Relaxed structures: amorphous SiO2/HfO2 with an oxide layer of 75% Ba and 25% Al

Each slab has the added oxide between SiO2 below and HfO2 above. Learned potentials melted, quenched and relaxed it. DFT then relaxed only its middle, for up to 12 steps.

A slab (Al2Ba6Hf24O105Si24), relaxed in r2SCAN:
161
Lattice="10.5 0 0 0 10.5 0 0 0 30" pbc="T T F"
O 0.076 7.246 5.404
O 2.615 6.814 5.58
O 7.717 6.801 5.934
O 3.907 4.44 5.985
O 1.752 9.341 6.046
O 5.443 2.107 6.071
O 6.523 4.466 6.122
O 3.986 0.092 6.231
O 5.176 6.732 6.223
Si 1.427 7.761 6.156
Si 9.23 7.217 6.334
Si 3.738 6.014 6.413
O 6.92 10.473 6.417
Si 5.208 3.607 6.548
O 9.103 8.836 6.519
Si 6.545 5.991 6.69
Si 5.449 0.635 6.75
Si 2.524 10.424 6.978
O 1.488 1.186 7.204
Si 8.323 10.082 7.187
O 9.348 0.839 7.389
O 10.342 3.313 7.418
O 9.539 5.99 7.378
O 1.266 7.563 7.773
Si 0.108 1.765 7.898
O 3.376 6.123 7.998
O 5.057 3.62 8.165
Si 10.142 4.735 8.198
O 6.45 5.825 8.34
O 5.37 0.556 8.37
O 2.964 9.984 8.497
O 7.96 9.428 8.614
O 1.083 5.178 8.809
Si 2.001 6.512 8.769
O 8.935 4.433 9.188
Si 5.653 4.68 9.228
Si 4.172 0.146 9.376
O 0.314 1.839 9.492
O 7.997 1.823 9.914
O 3.526 1.49 10.101
Si 7.954 8.832 10.123
Si 8.229 3.414 10.174
O 6.725 3.976 10.261
O 4.672 5.427 10.263
O 2.439 6.735 10.278
O 7.031 7.537 10.463
O 4.641 9.65 10.556
O 9.438 8.525 10.736
O 2.689 3.997 10.825
Si 3.261 5.505 11.026
Si 0.002 2.029 11.066
O 7.372 10.025 11.077
Si 8.027 0.966 11.332
Si 2.946 2.463 11.268
O 9.463 3.321 11.338
O 9.658 0.771 11.622
O 1.442 2.011 11.798
Si 6.814 7.013 12.035
Si 4.589 9.247 12.138
O 0.647 7.379 12.286
Si 9.659 8.063 12.313
O 3.097 8.662 12.421
O 3.946 2.452 12.521
O 6.296 5.635 12.531
O 3.02 6.017 12.546
O 7.355 1.659 12.572
O 8.379 7.06 12.622
O 5.784 8.232 12.605
Si 2.16 7.391 12.931
O 4.865 0.044 13.108
O 9.521 9.104 13.524
Ba 7.631 3.896 13.734
Si 4.293 1.466 13.793
Ba 0.794 0.238 14.399
Ba 7.238 10.285 14.355
O 1.975 7.505 14.491
O 2.996 1.105 14.612
O 5.342 2.212 14.764
O 10.396 2.561 15.152
O 7.673 1.738 15.719
Ba 2.396 3.427 15.815
Ba 10.253 7.358 16.024
Ba 3.52 7.407 16.361
O 7.854 4.163 16.551
Hf 9.253 2.548 16.738
Hf 6.136 2.852 16.672
O 4.736 4.395 16.68
O 1.197 5.474 16.697
O 1.4 9.254 16.75
O 0.235 1.564 17.883
O 5.423 1.536 18.008
O 8.177 1.558 18.305
O 9.769 3.909 18.318
O 2.727 3.725 18.399
O 6.316 6.442 18.371
O 9.687 6.485 18.401
Hf 1.05 10.281 18.381
O 2.911 6.28 18.486
O 9.562 9.503 18.5
O 2.967 0.629 18.581
O 6.351 3.849 18.563
O 6.36 9.656 18.611
Hf 4.517 4.851 18.745
Hf 1.037 5.032 18.669
Hf 8.04 5.046 18.776
Al 4.707 0.016 18.875
Al 8.015 10.264 19.062
O 4.241 8.755 19.341
O 1.184 8.7 19.724
Hf 6.228 7.781 19.842
Hf 2.717 2.266 19.905
Hf 6.394 2.305 19.933
Hf 9.797 2.307 19.852
Hf 9.742 7.797 19.93
Hf 2.793 7.534 20.034
O 0.992 3.462 20.111
O 4.511 3.408 20.158
O 8.123 3.546 20.224
O 7.985 8.759 20.207
O 0.965 0.941 20.365
O 4.752 0.885 20.432
O 1.039 6.245 20.362
O 4.598 6.299 20.399
O 8.046 6.279 20.383
O 8.024 0.898 20.49
O 2.797 7.387 22.042
O 6.308 7.381 22.039
O 9.814 7.387 22.041
O 2.802 2.139 22.059
O 6.308 2.135 22.057
O 9.811 2.139 22.06
O 6.309 4.852 22.243
O 2.808 10.112 22.243
O 6.309 10.107 22.236
O 9.812 10.111 22.242
O 2.809 4.858 22.253
O 9.809 4.857 22.252
Hf 1.059 0.73 22.54
Hf 4.56 0.725 22.535
Hf 8.061 0.724 22.535
Hf 1.059 5.974 22.531
Hf 4.56 5.969 22.526
Hf 8.059 5.968 22.526
Hf 2.809 3.388 23.646
Hf 6.309 3.385 23.643
Hf 9.809 3.388 23.647
Hf 2.808 8.636 23.628
Hf 6.31 8.633 23.622
Hf 9.811 8.634 23.627
O 1.058 2.092 24.022
O 4.559 2.089 24.012
O 8.059 2.087 24.015
O 1.058 7.342 24.006
O 4.557 7.34 23.993
O 8.06 7.337 23.994
O 1.059 4.537 24.066
O 4.562 4.534 24.065
O 8.056 4.533 24.064
O 1.06 9.784 24.059
O 4.561 9.78 24.054
O 8.058 9.778 24.052

A slab (Al2Ba6Hf24O105Si24), relaxed in r2SCAN:
161
Lattice="10.5 0 0 0 10.5 0 0 0 29" pbc="T T F"
O 3.533 9.895 5.111
O 1.272 0.677 5.2
O 3.287 2.171 5.167
O 3.229 7.18 5.46
O 9.991 2.781 5.554
Si 2.821 0.724 5.714
O 2.45 4.68 5.678
O 9.232 0.253 5.903
O 5.011 3.895 5.855
Si 0.002 1.269 5.961
O 7.404 2.807 6.01
Si 3.462 3.5 6.074
Si 3.416 8.642 6.141
Si 2.376 6.126 6.372
Si 8.826 3.444 6.482
O 0.836 6.633 6.534
O 8.62 5.064 6.581
Si 6.089 3.212 6.858
O 1.993 8.897 6.937
O 7.237 9.408 7.029
O 4.726 8.61 7.075
Si 8.752 9.887 7.203
O 3.221 0.674 7.32
O 6.768 6.92 7.274
O 9.786 8.64 7.375
O 0.48 1.343 7.52
Si 0.744 7.982 7.464
O 5.498 1.942 7.68
O 3.233 3.182 7.673
Si 7.53 5.58 7.696
Si 6.188 8.374 7.692
O 6.457 4.384 7.909
O 3.021 6.167 7.887
O 9.069 2.975 8.024
Si 3.953 1.817 8.222
O 8.807 0.345 8.522
Si 9.789 1.639 8.581
O 1.109 7.601 9.004
O 8.156 5.877 9.165
Si 2.441 6.697 9.325
O 6.051 8.613 9.288
O 4.052 1.368 9.745
O 3.564 7.685 9.967
O 10.341 1.835 10.057
O 5.759 6.26 10.326
O 2.021 5.61 10.424
Si 5.158 7.749 10.41
Si 7.345 5.835 10.607
O 2.248 2.581 11.015
O 7.227 4.253 11.007
Si 3.748 1.971 11.236
Si 0.65 2.481 11.321
O 0.19 4.055 11.537
Ba 7.359 10.032 11.466
O 4.791 3.179 11.56
O 7.957 6.845 11.669
O 5.199 8.595 11.745
Si 1.288 5.255 11.854
Si 6.351 3.348 12.039
O 7.036 1.918 12.263
O 3.747 0.854 12.377
Ba 2.696 8.965 12.364
O 0.361 1.606 12.612
O 0.668 6.536 12.652
O 2.326 4.736 12.988
O 6.54 4.214 13.438
Ba 8.954 2.834 13.904
O 7.533 9.681 13.986
Ba 8.312 7.031 14.116
O 3.221 7.274 14.13
Ba 2.461 2.45 14.153
Hf 1.654 6.006 14.547
Si 5.976 4.172 15.028
O 4.666 3.267 15.054
O 0.526 4.322 15.09
Ba 5.431 0.636 15.158
O 9.795 9.503 15.211
O 5.882 5.812 15.315
O 0.352 7.242 15.445
Si 8.277 10.064 15.392
O 8.226 1.159 15.666
Hf 4.371 7.072 15.757
O 7.184 3.487 15.868
O 4.194 9.045 16.127
O 2.868 5.848 16.225
Si 0.21 8.646 16.262
O 1.681 2.154 16.528
O 7.549 9.21 16.548
O 1.524 9.531 16.479
Al 0.585 3.518 16.617
O 6.122 1.156 17.462
Hf 7.748 2.326 17.612
O 9.648 3.387 17.591
O 9.869 8.331 17.663
Hf 3.012 9.243 17.813
O 1.494 4.257 17.946
O 4.442 7.235 17.89
O 3.658 0.668 17.989
O 4.098 4.068 18.059
O 8.836 0.523 18.181
Hf 2.803 2.465 18.203
O 1.889 7.574 18.153
O 7.189 4.462 18.277
Al 8.161 9.186 18.264
Hf 2.776 5.8 18.413
O 7.455 7.308 18.415
Si 7.672 5.821 19.018
O 6.59 9.495 19.235
Hf 5.377 0.679 19.284
O 1.275 9.685 19.341
O 1.227 2.204 19.427
Hf 10.315 0.641 19.528
O 6.601 2.337 19.521
Hf 0.038 4.012 19.478
Hf 5.553 7.72 19.522
Hf 0.367 7.849 19.479
Hf 5.465 4.033 19.556
O 9.12 5.686 19.748
O 1.137 5.857 19.754
O 4.097 9.24 19.775
O 4.055 2.352 19.949
O 9.244 9.22 19.942
O 9.278 2.43 20.023
O 3.991 5.824 20.004
O 6.474 5.865 20.126
O 5.147 0.593 21.59
O 10.398 0.583 21.604
O 5.148 4.09 21.59
O 10.4 4.085 21.606
O 5.149 7.592 21.586
O 10.4 7.587 21.607
O 2.62 0.587 21.785
O 7.872 0.596 21.797
O 2.622 4.09 21.788
O 7.874 4.093 21.795
O 2.619 7.59 21.784
O 7.876 7.595 21.795
Hf 3.739 2.339 22.071
Hf 8.99 2.343 22.091
Hf 3.738 5.842 22.071
Hf 8.991 5.843 22.091
Hf 3.738 9.34 22.069
Hf 8.99 9.345 22.089
Hf 1.158 0.585 23.184
Hf 6.399 0.595 23.178
Hf 1.159 4.086 23.186
Hf 6.4 4.094 23.178
Hf 1.158 7.587 23.185
Hf 6.4 7.594 23.175
O 5.109 2.346 23.547
O 5.107 5.847 23.545
O 5.108 9.344 23.543
O 2.309 2.336 23.603
O 7.55 2.346 23.613
O 10.367 2.337 23.559
O 2.306 5.841 23.603
O 7.548 5.844 23.608
O 10.363 5.835 23.564
O 2.307 9.334 23.603
O 7.547 9.346 23.609
O 10.363 9.343 23.563

A slab (Al2Ba6Hf24O105Si24), relaxed in r2SCAN:
161
Lattice="10.5 0 0 0 10.5 0 0 0 29" pbc="T T F"
O 6.418 1.572 5.085
O 6.151 4.342 5.111
O 4.098 6.416 5.086
O 1.29 6.825 5.13
O 9.166 7.465 5.23
O 8.534 3.008 5.258
O 7.341 9.453 5.392
O 0.769 2.7 5.657
Si 6.956 3.012 5.654
O 10.021 4.987 5.72
Si 5.498 5.743 5.718
O 6.619 6.899 5.662
O 4.811 10.078 5.65
Si 6.309 0.128 5.844
Si 2.75 7.057 5.825
Si 10.364 6.546 5.86
Si 7.791 7.989 5.945
O 2.642 0.963 6.115
Si 9.867 3.431 6.065
O 2.774 8.665 6.056
Si 3.431 10.082 6.479
Si 2.055 2.389 6.613
O 3.116 3.634 6.634
O 5.06 5.32 7.225
O 2.64 6.227 7.219
O 6.863 2.955 7.288
O 6.517 0.387 7.429
O 10.346 6.828 7.471
O 9.66 3.035 7.64
Si 3.524 4.917 7.578
O 8.091 8.083 7.553
O 3.594 10.123 8.085
O 1.585 2.335 8.171
Si 6.589 1.735 8.315
Si 9.029 7.041 8.392
O 8.13 5.674 8.566
Si 0.17 2.714 8.867
O 5.194 2.089 9.08
O 3.603 4.389 9.112
O 1.663 8.555 9.149
O 7.811 1.626 9.358
Si 3.031 9.398 9.414
O 9.613 7.723 9.728
O 10.344 1.309 9.87
Si 4.768 3.463 9.905
O 0.022 3.918 9.931
O 6.16 4.313 9.861
Si 7.183 5.536 9.905
O 6.404 6.932 10.106
O 4.17 8.475 10.059
Si 0.589 8.121 10.328
O 2.549 0.169 10.368
Si 8.734 1.39 10.631
Si 1.079 0.458 11.025
Si 5.351 7.82 11.014
O 8.309 5.221 11.05
O 0.341 9.539 11.158
O 4.203 3.182 11.348
Si 9.557 4.205 11.282
O 1.125 7.057 11.341
O 8.407 0.059 11.403
O 8.876 2.705 11.543
O 6.193 9.135 11.474
Ba 2.663 5.24 12.143
O 4.747 6.935 12.179
O 1.202 1.391 12.262
Si 7.229 9.956 12.416
O 10.42 4.643 12.517
Ba 3.987 1.176 12.983
O 6.49 0.706 13.101
Ba 10.271 7.278 13.74
O 7.804 9.107 13.653
Ba 10.434 2.694 14.203
O 1.902 5.808 14.585
Ba 5.866 6.957 14.644
O 8.692 1.197 15.135
O 2.639 2.99 15.055
O 5.179 9.407 15.061
Hf 7.06 0.17 15.167
O 8.389 6.638 15.232
O 2.989 0.4 15.488
O 5.634 1.617 15.603
O 3.023 8.243 16.016
Si 3.877 9.608 16.003
Hf 2.195 4.76 16.118
Hf 3.908 2.076 16.334
O 0.049 8.09 16.331
O 0.388 3.94 16.583
O 4.209 4.291 16.635
O 7.863 9.45 16.644
Hf 8.62 7.552 16.877
Al 1.64 7.876 17.041
Ba 10.205 0.42 17.059
O 6.514 7.062 17.154
O 4.332 10.176 17.496
O 1.769 6.19 17.683
O 3.245 2.578 18.208
O 8.904 2.55 18.265
Hf 9.926 4.242 18.313
O 8.907 5.992 18.329
O 1.844 9.097 18.312
O 4.21 6.362 18.414
Si 5.726 6.923 18.528
Hf 4.679 4.255 18.608
O 6.051 2.94 18.756
O 9.554 9.277 18.896
O 5.969 8.323 19.325
O 6.328 5.642 19.363
Hf 4.485 9.814 19.429
O 0.966 4.064 19.512
O 6.238 0.345 19.607
O 0.876 0.92 19.555
Hf 7.598 2.325 19.762
Hf 2.371 6.319 19.751
Hf 7.752 9.454 19.825
Hf 2.092 2.372 19.852
Hf 0.797 9.329 19.935
Al 7.966 5.913 20.009
O 3.471 4.361 20.234
O 0.791 7.365 20.16
O 3.498 0.775 20.333
O 8.568 4.221 20.264
O 3.489 7.948 20.306
O 8.667 0.704 20.383
O 8.368 7.597 20.394
O 2.206 2.482 21.938
O 7.456 2.482 21.941
O 2.206 5.985 21.938
O 7.456 5.983 21.94
O 2.207 9.482 21.937
O 7.456 9.481 21.939
O 4.735 2.482 22.136
O 9.983 2.48 22.14
O 4.735 5.981 22.135
O 9.984 5.979 22.138
O 4.734 9.482 22.134
O 9.984 9.48 22.137
Hf 3.623 0.733 22.422
Hf 8.873 0.728 22.425
Hf 3.623 4.232 22.421
Hf 8.872 4.229 22.426
Hf 3.622 7.731 22.42
Hf 8.871 7.729 22.425
Hf 0.959 2.479 23.525
Hf 6.208 2.48 23.525
Hf 0.959 5.979 23.525
Hf 6.209 5.981 23.525
Hf 0.96 9.478 23.524
Hf 6.207 9.481 23.524
O 2.256 0.731 23.894
O 5.063 0.732 23.947
O 7.505 0.73 23.898
O 2.255 4.231 23.893
O 5.063 4.232 23.948
O 7.504 4.232 23.899
O 2.256 7.732 23.896
O 5.064 7.732 23.947
O 7.505 7.732 23.899
O 10.316 7.729 23.95
O 10.314 0.728 23.95
O 10.314 4.229 23.953

A slab (Al2Ba6Hf24O105Si24), relaxed in r2SCAN:
161
Lattice="10.5 0 0 0 10.5 0 0 0 29" pbc="T T F"
O 2.559 4.74 5.034
O 4.433 6.752 5.048
O 5.259 4.156 5.104
O 10.474 4.151 5.371
Si 4.066 5.213 5.482
O 2.59 8.597 5.481
O 5.133 9.379 5.544
O 5.955 1.586 5.589
O 7.864 3.404 5.782
O 10.284 9.016 5.759
Si 4.122 8.143 5.887
Si 6.244 3.152 5.968
Si 1.242 4.993 5.986
O 0.971 6.608 6.017
O 7.634 10.082 6.045
Si 6.064 0.06 6.202
Si 1.165 8.214 6.189
Si 9.262 3.897 6.446
Si 8.955 9.348 6.685
O 3.843 5.244 7.081
O 9.126 5.378 7.088
O 8.441 7.936 7.258
O 5.896 3.523 7.514
O 1.379 4.453 7.538
O 4.256 7.725 7.485
O 5.434 0.229 7.702
O 9.848 2.943 7.661
O 1.408 8.662 7.722
O 6.817 6.023 7.862
Si 8.358 6.497 7.938
O 9.446 10.3 7.899
Si 3.867 6.323 8.275
Si 0.545 3.571 8.635
Si 6.134 4.733 8.576
O 2.418 6.477 8.965
Si 1.756 7.962 9.128
Si 5.834 0.654 9.274
O 7.445 0.694 9.333
O 1.7 2.668 9.255
O 4.877 5.52 9.318
Si 8.861 10.428 9.382
O 8.829 6.595 9.491
O 7.29 4.207 9.623
O 10.138 4.246 9.829
O 2.969 8.72 9.799
O 5.349 2.017 10.064
O 0.506 7.887 10.116
O 8.55 9.023 10.098
O 10.097 0.608 10.163
O 5.149 9.979 10.168
O 2.717 0.68 10.451
Si 9.431 7.729 10.538
Si 8.627 4.04 10.582
Si 2.186 2.163 10.704
Si 3.612 9.864 10.678
O 8.741 2.499 11.143
O 3.351 3.06 11.369
Si 9.96 1.474 11.524
Si 4.903 2.492 11.621
O 0.893 2.291 11.689
O 8.548 4.895 11.906
O 9.378 7.49 12.094
O 3.485 9.396 12.203
Ba 6.504 6.42 12.33
O 5.738 3.607 12.388
O 4.787 1.143 12.553
Ba 0.738 5.191 12.609
O 9.644 0.699 12.843
Si 4.251 10.309 13.375
Ba 8.038 2.631 13.908
Ba 0.355 9.199 13.892
O 5.428 9.385 13.898
O 3.106 0.123 14.437
O 10.082 5.306 14.678
O 2.385 5.412 14.717
O 5.794 6.757 14.704
Ba 4.612 4.119 15.198
Al 5.368 8.348 15.357
O 8.824 0.065 15.528
O 6.595 1.398 15.655
O 0.915 0.151 15.905
O 7.302 3.994 15.909
Ba 8.09 6.417 15.921
Hf 0.975 5.758 16.017
O 0.158 7.615 16.22
O 6.78 9.074 16.174
Si 7.298 0.083 16.268
O 3.909 8.692 16.329
O 3.377 2.111 16.364
Hf 2.924 0.11 16.489
Si 10.005 0.428 16.617
O 9.753 1.95 17.112
Hf 7.284 2.789 17.439
O 0.284 4.584 17.453
O 7.519 0.644 17.819
O 9.74 9.865 17.827
O 4.574 0.408 17.927
O 1.984 6.619 17.93
O 5.487 3.336 17.974
O 2.029 9.187 18.049
O 5.618 7.378 18.099
O 1.856 1.255 18.254
Hf 3.816 2.362 18.306
O 8.742 7.114 18.322
Hf 0.234 8.031 18.279
Hf 3.71 7.817 18.409
Hf 0.442 2.889 18.572
O 8.428 3.799 18.711
O 2.439 3.74 18.807
Al 7.091 7.579 18.996
Hf 5.498 0.005 19.723
Hf 8.82 0.075 19.679
Hf 1.865 5.429 19.697
Hf 9.01 5.392 19.723
O 7.179 9.202 19.658
Hf 1.926 10.383 19.75
O 3.826 9.243 19.851
O 10.455 1.386 20.03
O 0.211 6.676 19.968
O 0.194 9.299 19.956
O 0.19 4.152 20.101
O 3.464 6.587 20.061
O 7.158 1.253 20.189
O 3.779 1.372 20.163
O 7.295 6.386 20.23
O 1.919 0.156 21.816
O 5.417 0.157 21.816
O 8.92 0.157 21.816
O 1.917 5.407 21.814
O 5.419 5.408 21.815
O 8.92 5.407 21.813
O 1.919 2.682 22.008
O 5.419 2.683 22.01
O 8.916 2.683 22.008
O 1.918 7.934 22.006
O 5.418 7.934 22.009
O 8.918 7.933 22.008
Hf 0.167 1.567 22.298
Hf 3.668 1.567 22.299
Hf 7.167 1.568 22.299
Hf 0.167 6.818 22.296
Hf 3.668 6.819 22.297
Hf 7.168 6.819 22.297
Hf 1.919 4.153 23.397
Hf 5.419 4.154 23.398
Hf 8.918 4.154 23.397
Hf 1.918 9.403 23.398
Hf 5.419 9.404 23.399
Hf 8.919 9.403 23.399
O 0.169 0.198 23.773
O 3.668 0.197 23.774
O 7.168 0.196 23.773
O 0.167 3.006 23.82
O 3.668 3.007 23.823
O 7.168 3.006 23.826
O 0.167 5.448 23.771
O 3.667 5.448 23.771
O 7.17 5.447 23.77
O 0.169 8.255 23.822
O 3.667 8.256 23.823
O 7.169 8.255 23.825

A slab (Al2Ba6Hf24O105Si24), relaxed in r2SCAN:
161
Lattice="10.5 0 0 0 10.5 0 0 0 30" pbc="T T F"
O 8.712 0.802 5.489
O 0.924 1.578 5.603
O 3.072 6.178 5.644
O 3.571 0.845 5.655
O 9.361 3.34 5.731
O 2.744 3.464 5.744
O 8.337 8.736 5.93
O 6.132 10.405 5.887
Si 9.87 1.815 6.068
O 0.664 5.128 6.052
O 8.807 6.131 6.14
O 4.128 8.732 6.114
Si 2.43 1.911 6.172
Si 7.721 10.218 6.232
Si 2.249 4.91 6.293
Si 4.583 10.281 6.413
Si 9.651 4.77 6.474
Si 3.612 7.319 6.7
Si 8.448 7.494 6.97
O 4.711 6.505 7.579
O 9.931 1.533 7.672
O 7.008 7.413 7.664
O 2.352 7.602 7.71
O 2.51 1.845 7.8
O 7.852 10.403 7.845
O 2.392 4.998 7.918
O 4.439 0.126 8.016
O 9.295 4.494 8.047
O 9.434 7.773 8.248
O 7.606 2.42 8.341
O 6.715 4.896 8.428
Si 6.062 6.389 8.439
Si 8.604 1.15 8.525
Si 2.115 6.365 8.749
Si 3.667 1.329 8.818
Si 7.96 3.932 8.799
O 4.771 2.489 9.194
O 0.63 6.386 9.424
Si 9.745 7.148 9.683
O 6.012 6.803 10.013
O 8.794 0.812 10.081
O 3.042 6.508 10.061
O 8.536 6.18 10.186
O 8.409 3.688 10.333
O 3.557 0.978 10.463
Si 4.951 1.952 10.726
O 9.739 8.347 10.782
O 6.239 1.006 10.967
Si 7.169 6.339 11.073
Si 7.808 0.855 11.38
O 0.268 2.662 11.36
Si 9.237 3.227 11.638
Si 2.797 6.095 11.623
O 1.727 4.897 11.681
O 4.875 3.039 11.891
O 6.695 5.027 11.884
O 4.243 5.609 12.114
O 7.55 7.506 12.137
Si 8.82 8.561 12.107
O 8.01 9.967 12.146
O 8.275 2.089 12.309
Si 0.878 3.783 12.495
O 2.321 7.329 12.55
Si 5.295 4.493 12.581
O 9.79 4.36 12.684
Ba 2.217 0.681 13.085
O 9.717 8.399 13.382
O 1.635 3.07 13.66
Si 2.663 7.726 14.133
O 3.52 9.083 14.13
O 5.36 4.392 14.151
Ba 6.071 8.357 14.465
O 0.435 10.466 14.587
Si 10.39 8.989 14.786
O 3.44 6.52 14.869
O 1.221 7.947 14.919
Al 4.638 5.34 15.498
O 9.343 8.661 15.933
O 6.807 10.053 15.974
O 5.882 6.416 16.14
O 3.999 4.176 16.608
Ba 10.477 6.245 16.744
Ba 5.784 1.896 16.786
Ba 0.78 1.544 16.903
O 9.984 3.828 17.165
O 3.485 0.734 17.342
Ba 3.43 8.598 17.521
Hf 7.858 9.394 17.494
O 7.398 4.463 17.924
O 9.386 0.111 18.014
Hf 6.628 6.294 18.096
O 8.455 7.43 18.097
O 6.084 8.403 18.311
O 1.906 5.726 18.385
Hf 3.316 4.31 18.495
O 6.947 0.37 18.767
O 4.762 5.825 18.79
O 2.218 2.636 18.878
Hf 9.105 3.959 18.857
O 1.459 9.34 18.977
Al 3.472 1.141 19.072
O 4.751 2.503 19.148
O 10.219 2.254 19.285
O 9.944 5.754 19.378
O 4.05 9.868 19.619
Hf 8.917 0.705 19.815
O 7.889 2.554 19.975
O 7.177 6.263 20.109
Hf 5.958 9.498 20.111
Hf 8.819 7.299 20.195
O 8.179 9.215 20.201
Hf 1.336 5.977 20.395
O 3.015 4.771 20.514
Hf 6.058 2.564 20.647
O 2.872 7.41 20.602
O 2.628 0.949 20.697
Hf 1.173 2.357 20.684
Hf 2.145 9.385 20.714
Hf 4.601 6.118 20.803
O 0.24 7.667 21.107
O 0.076 0.662 21.171
O 5.8 0.714 21.236
O 0.497 4.222 21.173
O 5.456 7.893 21.22
O 5.539 4.347 21.253
O 3.993 2.508 22.848
O 9.248 2.526 22.847
O 9.251 6.026 22.846
O 3.999 5.997 22.854
O 3.992 9.521 22.857
O 9.245 9.515 22.855
O 1.27 2.519 23.049
O 6.522 2.517 23.035
O 1.278 6.02 23.046
O 6.524 6.014 23.037
O 1.271 9.517 23.062
O 6.517 9.518 23.051
Hf 0.158 0.769 23.34
Hf 5.401 0.769 23.337
Hf 0.158 4.272 23.333
Hf 5.402 4.264 23.332
Hf 0.158 7.767 23.345
Hf 5.409 7.763 23.335
Hf 2.742 2.515 24.436
Hf 7.986 2.522 24.428
Hf 2.741 6.011 24.439
Hf 7.992 6.017 24.428
Hf 2.743 9.515 24.445
Hf 7.989 9.519 24.436
O 4.032 0.768 24.814
O 9.278 0.776 24.802
O 4.031 4.255 24.808
O 9.278 4.276 24.799
O 4.033 7.759 24.802
O 9.281 7.768 24.811
O 1.591 0.77 24.87
O 6.839 0.774 24.861
O 1.588 4.27 24.866
O 6.837 4.268 24.857
O 1.593 7.762 24.875
O 6.842 7.765 24.859

A slab (Al2Ba6Hf24O105Si24), relaxed in r2SCAN:
161
Lattice="10.5 0 0 0 10.5 0 0 0 30" pbc="T T F"
O 4.519 5.859 5.426
O 4.384 8.617 5.528
O 6.736 7.377 5.565
O 4.951 3.143 5.761
O 8.844 5.83 5.903
Si 5.155 7.275 5.949
O 5.227 0.574 5.963
O 8.979 3.137 6.102
O 2.621 10.382 6.215
O 0.638 4.596 6.36
Si 4.517 4.554 6.417
Si 4.161 9.939 6.434
Si 8.043 7.101 6.5
O 8.569 0.456 6.609
Si 9.541 4.578 6.619
O 9.036 8.365 6.562
O 1.422 2.11 6.67
Si 5.426 1.963 6.778
Si 8.461 1.982 7.124
O 3.075 4.313 7.111
Si 1.624 3.633 7.224
Si 1.598 0.597 7.251
O 6.899 2.22 7.343
Si 9.264 9.726 7.398
O 0.322 10.137 7.443
O 5.689 4.797 7.524
O 5.017 7.252 7.576
O 7.51 6.721 7.998
O 4.508 1.939 8.132
O 4.37 9.854 8.074
O 9.303 4.631 8.253
Si 6.006 6.187 8.296
O 9.339 2.092 8.505
O 2.257 0.732 8.729
O 1.1 3.578 8.777
Si 3.866 0.668 8.915
O 8.564 9.489 8.866
Si 10.008 3.449 9.138
O 5.769 6.122 9.851
O 4.399 0.558 10.418
Si 8.127 9.982 10.351
O 6.61 9.396 10.482
O 8.06 1.101 10.679
O 9.763 3.226 10.744
O 4.008 4.341 10.913
Si 5.241 5.278 11.131
Si 5.192 9.841 11.178
O 4.147 8.625 11.307
O 9.204 9.39 11.435
Si 8.919 2.092 11.649
O 6.581 4.495 11.646
Ba 2.51 3.099 12.272
O 5.034 6.421 12.302
O 2.349 6.798 12.329
Si 3.77 7.461 12.411
O 9.912 1.154 12.522
O 5.676 10.398 12.587
O 8.12 2.877 12.821
Si 10.045 9.992 12.764
O 1.153 9.865 12.866
Si 6.707 3.693 13.032
O 5.48 2.707 13.305
Al 5.113 1.069 13.741
O 3.386 1.071 13.854
Ba 0.493 6.429 13.859
O 4.129 8.168 13.875
Ba 6.906 8.382 13.915
O 9.382 9.215 14.004
Al 1.967 0.147 14.22
O 0.967 3.875 14.305
O 6.784 4.77 14.254
O 6.074 0.428 15.046
O 0.867 1.112 15.193
Si 3.38 8.102 15.336
Hf 10.227 2.79 15.363
O 2.443 9.429 15.417
O 9.072 4.665 15.456
O 2.497 6.795 15.481
Si 7.543 5.111 15.66
O 8.619 1.296 15.757
O 7.215 6.682 16.031
Si 7.269 0.484 16.133
O 4.647 8.3 16.414
O 7.47 9.397 16.605
O 6.859 4.284 16.904
Ba 10.348 9.796 16.853
Ba 2.473 4.815 16.978
O 0.337 3.178 17.202
Ba 3.634 0.385 17.311
O 6.585 1.185 17.421
Hf 6.233 7.83 17.506
O 3.844 2.908 17.822
O 1.805 8.769 18.195
Si 7.365 4.406 18.426
O 5.356 6.308 18.484
O 8.487 3.23 18.687
O 1.33 1.065 18.755
O 8.035 5.825 18.787
O 9.129 0.804 19.056
Hf 0.021 2.683 19.1
Hf 7.234 1.667 19.152
O 2.057 6.213 19.204
O 5.877 8.836 19.327
O 5.231 1.183 19.516
O 6.252 3.712 19.466
Hf 4.164 3.016 19.673
O 1.942 3.296 19.8
Hf 1.976 8.158 19.944
O 8.944 8.371 19.941
O 10.238 4.59 20.175
O 3.314 9.798 20.271
Hf 5.222 6.247 20.447
Hf 8.998 6.41 20.467
Hf 1.875 0.769 20.619
O 3.913 4.748 20.668
Hf 1.674 5.089 20.701
Hf 5.27 10.117 20.689
Hf 9.252 10.163 20.713
O 0.688 9.584 20.773
O 7.261 0.516 20.883
O 0.052 1.637 21.13
O 0.417 6.914 21.133
O 3.739 7.357 21.102
O 3.577 1.753 21.23
O 7.106 6.724 21.172
O 1.944 0.427 22.789
O 5.436 0.425 22.791
O 8.93 0.425 22.791
O 1.94 5.683 22.764
O 5.433 5.679 22.768
O 8.932 5.68 22.765
O 1.94 2.954 22.974
O 5.436 2.951 22.985
O 8.936 2.951 22.98
O 1.942 8.21 22.962
O 5.445 8.208 22.965
O 8.94 8.209 22.963
Hf 0.191 7.094 23.243
Hf 3.692 7.091 23.244
Hf 7.19 7.09 23.247
Hf 0.189 1.839 23.272
Hf 3.687 1.836 23.276
Hf 7.185 1.837 23.278
Hf 1.939 4.432 24.353
Hf 5.436 4.432 24.36
Hf 8.937 4.431 24.355
Hf 1.943 9.669 24.367
Hf 5.443 9.669 24.369
Hf 8.941 9.669 24.368
O 0.19 0.465 24.742
O 0.187 5.723 24.715
O 3.685 5.723 24.722
O 7.185 5.724 24.723
O 3.689 0.464 24.751
O 7.185 0.466 24.752
O 0.19 3.284 24.789
O 3.684 3.281 24.797
O 7.188 3.284 24.795
O 0.192 8.521 24.781
O 3.694 8.52 24.781
O 7.194 8.521 24.786
